Relaxed crystal structures

DyMn2O5 (Pbam), relaxed in r2SCAN+U:
{"group": "Pbam", "cell": {"a": 7.243, "b": 8.485, "c": 5.684}, "sites": [["Dy", "4g", 0.137, 0.3287, 0], ["Mn", "4e", 0, 0, 0.2546], ["Mn", "4h", 0.0869, 0.6509, 0.5], ["O", "4f", 0, 0.5, 0.271], ["O", "4g", 0.163, 0.056, 0], ["O", "4h", 0.1513, 0.0676, 0.5], ["O", "8i", 0.1055, 0.7939, 0.2423]]}

MnNb2O6 (Pbcn), relaxed in r2SCAN+U:
{"group": "Pbcn", "cell": {"a": 14.459, "b": 5.786, "c": 5.08}, "sites": [["Mn", "4c", 0, 0.1776, 0.25], ["Nb", "8d", 0.1621, 0.3181, 0.7584], ["O", "8d", 0.0817, 0.117, 0.9047], ["O", "8d", 0.0987, 0.4005, 0.4397], ["O", "8d", 0.2444, 0.3723, 0.0866]]}

MnTiO3 (R-3), relaxed in r2SCAN:
{"group": "R-3", "cell": {"a": 5.117, "c": 14.212}, "sites": [["Mn", "6c", 0, 0, 0.1421], ["Ti", "6c", 0, 0, 0.3533], ["O", "18f", 0.0151, 0.3746, 0.922]]}
